Relaxed surfaces of DyCoO3 (Pnma)

Miller indices refer to the conventional cell with roughly a = 5.4 Å, b = 7.4 Å, c = 5.2 Å. A slab's termination, or an adsorbate's site, needn't be the most stable one. Unless it was free, the lattice is the bulk crystal's, which may come from another functional.

A (121) slab (16 Co, 16 Dy and 48 O atoms), relaxed in r2SCAN+U:
80
Lattice="7.45 0 0 -0.3806 10.4666 0 0 0 25.4338" pbc="T T F"
O 3.652 1.67 7.838
O -0.104 3.455 7.841
O 3.813 6.857 7.895
O -0.253 8.671 7.871
O 1.896 5.083 8.295
Dy 1.869 2.733 8.608
Dy 5.486 2.671 8.686
O 5.817 0.441 8.832
Dy 1.961 7.749 8.844
Co -0.154 10.198 8.842
Co 3.921 0.135 8.857
Co 0.115 4.989 8.865
Co 3.655 5.338 8.905
Dy 5.645 7.587 8.949
O 1.733 9.967 8.874
O 5.608 5.138 9.172
O 0.208 6.707 9.766
O 4.009 8.899 9.811
O 0.625 1.425 9.889
O 3.484 3.625 9.871
O 3.153 6.333 10.331
O 0.489 4.116 10.421
O 7.006 9.332 10.431
O 3.687 0.935 10.476
O 5.787 2.562 10.879
Dy 5.681 0.132 11.194
Dy 1.811 0.062 11.278
Co 0.2 2.517 11.407
Co 3.93 2.562 11.409
O 5.571 7.227 11.368
Co -0.005 7.732 11.382
Co 3.718 7.791 11.377
O 1.845 8.303 11.371
Dy 6.029 5.031 11.495
Dy 2.164 4.915 11.698
O 2.065 2.515 11.932
O 4.185 4.172 12.411
O 7.35 0.94 12.474
O 0.471 6.196 12.455
O 4.173 9.242 12.536
O 7.193 3.646 12.897
O 4.396 1.481 12.959
O 3.445 6.693 12.978
O -0.269 8.716 13.023
O 1.851 10.373 13.502
Dy 1.751 7.973 13.736
Dy 5.336 7.857 13.939
Co -0.015 10.326 14.025
Co 3.715 10.371 14.027
O 2.07 4.585 14.063
Co 0.198 5.097 14.057
Co 3.921 5.156 14.052
O 5.794 5.661 14.066
Dy 6.065 2.289 14.24
Dy 2.485 2.36 14.156
O 5.578 10.326 14.555
O 0.609 1.486 14.958
O 4.359 3.556 15.002
O 3.427 8.772 15.013
O 0.763 6.555 15.103
O 3.671 0.997 15.545
O -0.093 3.989 15.623
O 0.431 9.263 15.562
O 3.707 6.181 15.667
O 5.758 7.75 16.262
Dy 5.72 5.301 16.484
Co 0.26 7.551 16.529
O 5.929 1.981 16.602
Co 0.375 2.286 16.576
Co 4.069 2.69 16.592
O 2.182 2.921 16.56
Dy 1.954 5.14 16.59
Co 3.8 7.899 16.569
Dy 5.879 10.217 16.747
Dy 2.046 10.155 16.826
O 2.019 7.805 17.139
O 0.102 6.031 17.539
O 0.644 0.752 17.596
O 4.168 4.217 17.562
O 4.019 9.433 17.593

A (100) slab (8 Co, 8 Dy and 24 O atoms), relaxed in r2SCAN+U:
40
Lattice="5.1316 0 0 0 7.3615 0 0 0 25.6055" pbc="T T F"
O 0.881 3.836 7.836
O 0.881 7.206 7.836
Dy 0.108 1.84 8.484
O 2.961 5.521 8.587
O 2.252 1.84 8.806
Co 2.419 3.772 8.836
Co 2.419 7.271 8.836
Dy 0.038 5.521 9.009
O 4.118 0.342 9.836
O 4.118 3.339 9.836
O 1.609 4.032 10.447
O 1.609 7.01 10.447
Dy 2.738 1.84 11.062
O 4.651 5.521 11.268
Co 0.011 3.693 11.427
Co 0.011 7.349 11.427
O 0.519 1.84 11.498
Dy 2.521 5.521 11.88
O 3.598 0.356 12.535
O 3.598 3.325 12.535
O 1.032 4.037 13.07
O 1.032 7.005 13.07
Dy 5.087 1.84 13.726
O 3.085 5.521 14.107
Co 2.577 0.012 14.178
Co 2.577 3.668 14.178
O 2.085 1.84 14.338
Dy 0.172 5.521 14.544
O 4.175 0.351 15.158
O 4.175 3.33 15.158
O 1.552 4.023 15.769
O 1.552 7.019 15.769
Dy 2.604 1.84 16.597
Co 4.985 0.091 16.77
Co 4.985 3.59 16.77
O 4.818 5.521 16.799
O 0.396 1.84 17.018
Dy 2.674 5.521 17.121
O 3.447 0.156 17.77
O 3.447 3.525 17.77

A (301) slab (24 Co, 24 Dy and 72 O atoms), relaxed in r2SCAN+U with the first 47 atoms held:
120
Lattice="7.3615 0 0 0 16.3148 0 0 0 25.9019" pbc="T T F"
O 0.36 10.096 11.068
O 3.321 10.096 11.068
O 5.521 14.948 11.199
Dy 5.521 0.845 11.437
Dy 5.521 8.825 11.375
O 4.04 12.694 11.411
O 7.002 12.694 11.411
Dy 1.84 0.422 12.076
O 0.36 4.887 12.102
O 3.321 4.887 12.102
Dy 1.84 8.756 12.138
O 1.84 2.633 12.314
O 4.04 7.486 12.445
O 7.002 7.486 12.445
Co 0 3.054 12.606
Co 3.681 3.054 12.606
O 5.521 10.7 12.571
Co 0 11.212 12.606
Co 3.681 11.212 12.606
O 1.84 11.724 12.641
O 0.36 14.938 12.766
O 3.321 14.938 12.766
O 5.521 3.476 12.898
O 4.04 1.222 13.11
O 7.002 1.222 13.11
Dy 5.521 5.687 13.136
Dy 5.521 13.668 13.074
Dy 1.84 5.264 13.775
O 0.36 9.729 13.801
O 3.321 9.729 13.801
Dy 1.84 13.598 13.837
O 1.84 7.475 14.012
O 4.04 12.328 14.144
O 7.002 12.328 14.144
O 1.84 0.251 14.34
Co 0 7.897 14.305
Co 3.681 7.897 14.305
O 5.521 15.542 14.27
Co 0 16.054 14.305
Co 3.681 16.054 14.305
O 0.36 3.466 14.465
O 3.321 3.466 14.465
O 5.521 8.318 14.597
Dy 5.521 2.195 14.772
O 4.04 6.064 14.809
O 7.002 6.064 14.809
Dy 5.521 10.529 14.834
O 0.18 0.27 7.778
O 3.5 0.27 7.778
Dy 5.521 15.592 8.167
Dy 1.84 15.447 8.705
O 0.161 11.44 8.796
O 3.52 11.44 8.796
Dy 1.84 7.097 8.893
O 1.84 9.287 8.903
O 4.046 14.136 9.053
O 6.996 14.136 9.053
O 5.521 1.19 9.163
Co 0.082 1.385 9.231
Co 3.598 1.385 9.231
O 1.84 1.961 9.226
Co 0.032 9.716 9.319
Co 3.649 9.716 9.319
O 0.287 5.211 9.366
O 3.393 5.211 9.366
O 5.521 10.061 9.549
Dy 5.521 12.319 9.575
O 3.887 7.815 9.698
O 7.155 7.815 9.698
Dy 5.521 4.15 9.78
Dy 1.84 11.873 10.179
Dy 1.84 3.9 10.41
O 0.339 0.053 10.457
O 3.342 0.053 10.457
O 1.84 14.106 10.51
O 4.036 2.675 10.718
O 7.006 2.675 10.718
O 5.521 5.892 10.921
Co 0.009 6.344 10.895
Co 3.671 6.344 10.895
Co 3.697 14.504 10.868
Co 7.346 14.504 10.868
O 1.84 6.82 11.012
Dy 1.84 10.129 15.492
O 0.36 14.525 15.494
O 3.321 14.525 15.494
Dy 1.84 2.229 15.6
O 4.047 0.885 15.805
O 6.995 0.885 15.805
O 5.521 4.138 15.924
O 1.84 12.372 15.875
Co 3.74 12.709 15.917
Co 7.303 12.709 15.917
Co 3.69 4.595 16.012
Co 7.352 4.595 16.012
O 1.84 5.037 16.014
O 0.35 8.199 16.21
O 3.331 8.199 16.21
O 5.521 13.126 16.33
O 3.892 10.834 16.354
O 7.15 10.834 16.354
Dy 5.521 6.975 16.47
Dy 5.521 15.367 16.647
O 0.185 3.114 17.241
O 3.496 3.114 17.241
Dy 1.84 6.738 17.242
Dy 1.84 15.191 17.172
O 1.84 0.968 17.409
Co 3.723 9.429 17.494
Co 7.32 9.429 17.494
Co 3.745 1.209 17.577
Co 7.297 1.209 17.577
O 3.961 5.724 17.573
O 7.081 5.724 17.573
O 5.521 8.973 17.687
O 1.84 9.429 17.895
O 5.521 1.614 18.025
Dy 5.521 3.832 18.035
O 3.819 15.706 18.031
O 7.223 15.706 18.031

A (001) slab (8 Co, 8 Dy and 24 O atoms), relaxed in r2SCAN+U:
40
Lattice="5.4008 0 0 0 7.3615 0 0 0 25.0443" pbc="T T F"
O 4.451 0.161 7.812
O 4.451 3.52 7.812
O 2.806 5.521 8.284
Dy 0.198 1.84 8.61
Dy 5.048 5.521 8.676
Co 2.874 3.708 8.754
Co 2.874 7.335 8.754
O 2.508 1.84 8.982
O 1.102 4.019 9.683
O 1.102 7.023 9.683
O 3.751 4.024 10.323
O 3.751 7.018 10.323
O 5.203 1.84 10.731
Dy 2.266 5.521 11.125
Co 5.388 0.003 11.238
Co 5.388 3.678 11.238
Dy 2.99 1.84 11.29
O 0.108 5.521 11.749
O 1.576 0.387 12.254
O 1.576 3.294 12.254
O 4.276 0.387 12.79
O 4.276 3.294 12.79
O 2.808 5.521 13.296
Co 2.687 0.003 13.807
Dy 0.29 1.84 13.755
Co 2.687 3.678 13.807
Dy 4.967 5.521 13.92
O 2.503 1.84 14.313
O 1.051 4.024 14.722
O 1.051 7.018 14.722
O 3.802 4.019 15.362
O 3.802 7.023 15.362
O 5.208 1.84 16.062
Co 0.174 3.708 16.29
Co 0.174 7.335 16.29
Dy 2.899 1.84 16.435
Dy 2.348 5.521 16.368
O 0.106 5.521 16.761
O 1.75 0.161 17.232
O 1.75 3.52 17.232
